Relaxed surfaces of K9Y3Si12O32F2 (P-1)

Miller indices refer to the conventional cell with roughly a = 6.8 Å, b = 11.3 Å, c = 11.4 Å, alpha = 87.8°, beta = 89.8°, gamma = 80.5°. A slab's termination, or an adsorbate's site, needn't be the most stable one. Unless it was free, the lattice is the bulk crystal's, which may come from another functional.

A (012) slab (4 F, 18 K, 64 O, 24 Si and 6 Y atoms), relaxed in r2SCAN with the first 42 atoms held:
116
Lattice="6.8411 0 0 -3.1263 24.741 0 0 0 25.7213" pbc="T T F"
Y 2.707 13.189 11.125
O 0.492 13.133 11.237
F -1.117 21.482 11.153
O -2.088 17.423 11.303
Si 2.755 5.272 11.541
O 4.057 8.958 11.545
Si 2.709 9.805 11.59
O 1.423 1.967 11.697
K 1.153 17.349 11.693
O 2.96 23.195 11.714
O 4.085 1.646 11.862
K 6.124 4.262 12.128
K -0.785 10.773 12.109
K -0.817 23.853 12.089
O -0.394 7.044 12.166
O 1.462 8.935 12.213
O 2.806 11.212 12.376
Si 2.738 2.372 12.481
O 3.025 3.981 12.519
O 2.19 6.393 12.598
Si 0.991 7.489 12.782
Si -2.198 17.558 12.94
O 3.444 18.654 13.124
O 2.609 21.066 13.202
Si 2.896 22.675 13.24
O 2.828 13.835 13.345
O 4.172 16.112 13.508
K 6.452 1.194 13.633
K -0.422 14.274 13.613
O -0.813 18.003 13.556
K -0.49 20.785 13.593
O 1.549 23.401 13.86
O 2.674 1.852 14.008
K 4.481 7.699 14.028
O -2.629 23.08 14.025
Si 2.925 15.242 14.131
O 1.578 16.09 14.177
Si 2.88 19.775 14.18
O 0.881 7.624 14.418
O 5.142 11.914 14.485
F -0.09 3.565 14.568
Y 2.927 11.858 14.596
O 1.483 8.55 8.064
O 0.675 11.043 8.056
O 2.232 5.959 8.158
Si 2.64 7.467 8.237
K 1.991 17.006 8.218
O 0.763 3.72 8.257
K 4.653 4.041 8.362
O 4.073 8.002 8.401
K 4.47 10.882 8.57
Si 0.966 12.532 8.565
O -0.333 13.412 8.722
O 2.423 12.964 8.786
O 4.39 16.632 8.773
Si 0.954 5.104 8.97
O -0.262 6.132 9.071
Si 0.934 9.733 9.064
K 0.389 21.231 9.2
O 2.66 22.268 9.254
O 3.219 1.978 9.356
Y 1.022 1.801 9.565
F 1.502 18.861 9.733
O -2.625 24.482 9.746
O -0.416 9.397 9.769
O 5.766 2.366 10.004
O 2.168 10.199 10.031
O 1.578 24.602 10.025
Si 2.907 23.583 10.081
Si 4.459 1.457 10.241
Y 5.354 7.456 10.313
Si 4.427 16.157 10.259
Si -0.796 13.621 10.372
O 1.563 4.898 10.494
K 3.644 20.221 10.454
O 4.803 12.644 10.587
O -1.061 15.179 10.628
O 4.041 5.779 10.768
O 3.121 15.308 10.77
O 2.513 9.739 14.952
O 1.593 19.268 14.954
O -0.146 9.868 15.093
O 0.831 12.404 15.135
O 4.071 20.149 15.227
K 1.99 4.826 15.268
Si -0.411 11.426 15.349
Y 0.28 17.592 15.408
Si 1.208 8.891 15.462
Si 1.175 23.59 15.481
Si 2.727 1.464 15.64
O 4.056 0.445 15.696
O 3.466 14.849 15.691
O -0.132 22.681 15.717
O 1.418 0.566 15.975
F 4.133 6.186 15.988
O -0.791 15.651 15.952
Y -2.228 23.246 16.157
O 2.415 23.069 16.365
O 2.974 2.779 16.468
K 5.245 3.816 16.522
Si 4.7 15.314 16.657
O -0.945 18.916 16.651
Si -2.161 19.943 16.752
O 1.244 8.416 16.948
O 3.212 12.083 16.935
O -0.874 11.636 16.999
Si 4.668 12.516 17.156
K 1.165 14.166 17.152
O 1.562 17.046 17.32
K 0.982 21.006 17.359
K 3.643 8.041 17.503
Si 2.995 17.581 17.484
O -1.97 21.327 17.464
O 3.402 19.088 17.563
O 4.959 14.004 17.666
O 4.151 16.498 17.658

A (010) slab (2 F, 9 K, 32 O, 12 Si and 3 Y atoms), relaxed in r2SCAN with the first 24 atoms held:
58
Lattice="6.8411 0 0 -0.0248 11.3919 0 0 0 26.4825" pbc="T T F"
Si 1.14 1.244 11.257
O 1.065 11.028 11.42
K 6.031 4.952 11.541
Si 1.001 9.424 11.596
O 2.514 1.851 11.774
O 6.648 1.831 12.022
O 2.781 4.896 12.052
K 4.129 10.967 12.175
O 2.317 8.885 12.295
O 6.495 9.171 12.516
O 4.768 7.161 12.607
O 0.467 6.742 13.309
Y 2.682 6.866 13.313
Si 6.077 7.759 13.293
Si 6.348 2.266 13.597
Y 2.902 3.158 13.577
O 5.117 3.283 13.581
O 0.816 2.864 14.282
O 5.93 0.854 14.374
O 3.268 1.139 14.595
K 1.431 10.45 14.715
O 2.803 5.129 14.838
O 5.778 8.194 14.867
O 3.07 8.173 15.116
O 2.412 2.602 7.822
O 2.124 8.022 8.046
Y 5.45 5.126 8.116
O 6.573 3.404 8.153
K 1.916 10.698 8.253
Si 1.192 2.898 8.756
O 6.648 6.667 8.796
Si 1.185 7.506 9.188
K 4.465 1.834 9.415
O 0.828 1.54 9.672
O 4.049 4.925 9.662
F 3.989 10.783 9.681
O 1.482 4.071 9.898
K 4.41 8.317 10.021
O 0.656 8.786 10.124
O 2.038 6.588 10.286
Si 2.626 5.073 10.459
Si 4.582 0.548 15.267
K 0.281 5.216 15.534
O 4.468 10.372 15.512
Si 4.443 8.745 15.652
Si 3.495 5.247 16.284
O 4.963 5.922 16.415
O 4.787 1.278 16.756
O 3.668 3.632 16.761
K 1.488 1.602 16.991
Si 5.036 2.83 17.003
F 0.969 10.615 17.139
O 4.6 8.393 17.237
O 6.409 3.374 17.366
O 2.895 6.164 17.509
Si 4.475 6.844 17.795
K 0.382 8.522 18.415
O 5.256 6.663 19.104
